Relaxed surfaces of Li2ZnSnS4 (I-4)

Miller indices refer to the conventional cell with roughly a = 5.6 Å, c = 10.7 Å. A slab's termination, or an adsorbate's site, needn't be the most stable one. Unless it was free, the lattice is the bulk crystal's, which may come from another functional.

A (100) slab (8 Li, 16 S, 4 Sn and 4 Zn atoms), relaxed in r2SCAN+rVV10:
32
Lattice="5.5975 0 0 0 10.729 0 0 0 25.5202" pbc="T T F"
S 3.959 9.101 7.03
S 1.55 1.537 7.176
Sn 2.864 10.648 8.337
Li 5.431 8.4 8.634
Li 2.823 5.411 8.695
Zn 0.326 2.168 8.887
S 4.164 1.326 9.945
S 1.288 4.068 9.868
S 4.218 6.778 9.994
S 1.457 9.441 9.981
Li 2.782 2.722 11.303
Zn 2.764 8.106 11.303
Sn 5.589 5.401 11.426
Li 5.576 10.719 11.374
S 1.45 6.788 12.731
S 4.162 9.323 12.749
S 1.348 1.423 12.789
S 4.235 3.958 12.771
Sn 2.807 0.036 14.094
Li 2.82 5.354 14.146
Zn 0.034 2.741 14.217
Li 0.017 8.086 14.217
S 4.178 1.413 15.527
S 1.342 4.077 15.539
S 4.232 6.691 15.575
S 1.511 9.433 15.652
Zn 2.473 7.533 16.633
Li 5.573 0.046 16.826
Li 2.965 3.036 16.887
Sn 5.532 5.283 17.184
S 1.249 6.902 18.344
S 4.437 3.736 18.491

A (001) slab (12 Li, 24 S, 6 Sn and 6 Zn atoms), relaxed in r2SCAN+rVV10 with the first 20 atoms held:
48
Lattice="7.9161 0 0 0 7.9161 0 0 0 30.3735" pbc="T T F"
Zn 1.979 1.979 12.505
Li 5.937 1.979 12.505
Li 1.979 5.937 12.505
Zn 5.937 5.937 12.505
S 0.042 1.989 13.805
S 3.916 1.969 13.805
S 4 5.947 13.805
S 7.874 5.927 13.805
Li 0 0 15.187
Sn 3.958 0 15.187
Sn 0 3.958 15.187
Li 3.958 3.958 15.187
S 5.927 0.042 16.569
S 5.947 3.916 16.569
S 1.969 4 16.569
S 1.989 7.874 16.569
Li 1.979 1.979 17.869
Zn 5.937 1.979 17.869
Zn 1.979 5.937 17.869
Li 5.937 5.937 17.869
Li 5.937 5.937 7.636
S 0.181 5.902 8.347
S 3.777 5.972 8.347
S 0.138 1.866 8.466
S 3.82 2.092 8.466
Zn 5.937 1.979 8.761
Li 0.052 4.013 9.8
Sn 3.805 4.142 9.809
Sn 0.153 7.732 9.809
Li 3.906 7.862 9.8
S 5.853 3.993 11.135
S 6.021 7.881 11.135
S 2.038 0.012 11.277
S 1.92 3.946 11.277
S 3.976 1.925 19.126
S 7.898 2.033 19.126
S 3.929 5.86 19.211
S 0.029 6.014 19.211
Sn 0.305 0.115 20.545
Sn 3.653 3.843 20.545
Li 3.752 0 20.577
Li 0.206 3.958 20.577
S 5.995 0.143 21.805
S 5.879 3.815 21.805
Zn 5.937 5.937 21.9
S 1.963 0.055 22.121
S 1.995 3.903 22.121
Li 5.937 1.979 23.234

A (100) slab (12 Li, 24 S, 6 Sn and 6 Zn atoms), relaxed in r2SCAN+rVV10 with the first 20 atoms held:
48
Lattice="5.5975 0 0 0 10.729 0 0 0 31.1177" pbc="T T F"
S 1.422 6.747 12.723
S 4.161 9.347 12.737
S 1.377 1.382 12.797
S 4.235 3.983 12.783
Sn 2.799 0 14.159
Zn 0 2.682 14.159
Li 2.799 5.365 14.159
Li 0 8.047 14.159
S 4.221 1.382 15.522
S 1.362 3.983 15.536
S 4.175 6.747 15.596
S 1.437 9.347 15.582
Li 0 0 16.958
Li 2.799 2.682 16.958
Sn 0 5.365 16.958
Zn 2.799 8.047 16.958
S 1.422 6.747 18.32
S 4.161 9.347 18.335
S 1.377 1.382 18.395
S 4.235 3.983 18.38
S 3.949 9.077 7.032
S 1.549 1.504 7.16
Sn 2.857 10.624 8.341
Li 5.427 8.382 8.632
Li 2.8 5.414 8.684
Zn 0.319 2.141 8.862
S 4.16 1.318 9.935
S 1.288 4.037 9.855
S 4.196 6.771 9.988
S 1.447 9.42 9.985
Li 2.79 2.705 11.323
Zn 2.756 8.104 11.333
Sn 5.581 5.382 11.386
Li 5.58 10.722 11.37
Sn 2.816 0.018 19.732
Li 2.816 5.358 19.747
Zn 0.042 2.74 19.785
Li 0.009 8.069 19.795
S 4.2 1.406 21.13
S 1.352 4.056 21.133
S 4.237 6.683 21.183
S 1.51 9.401 21.263
Zn 2.48 7.505 22.256
Li 5.597 0.049 22.434
Li 2.97 3.018 22.485
Sn 5.539 5.26 22.776
S 1.25 6.868 23.958
S 4.447 3.712 24.085
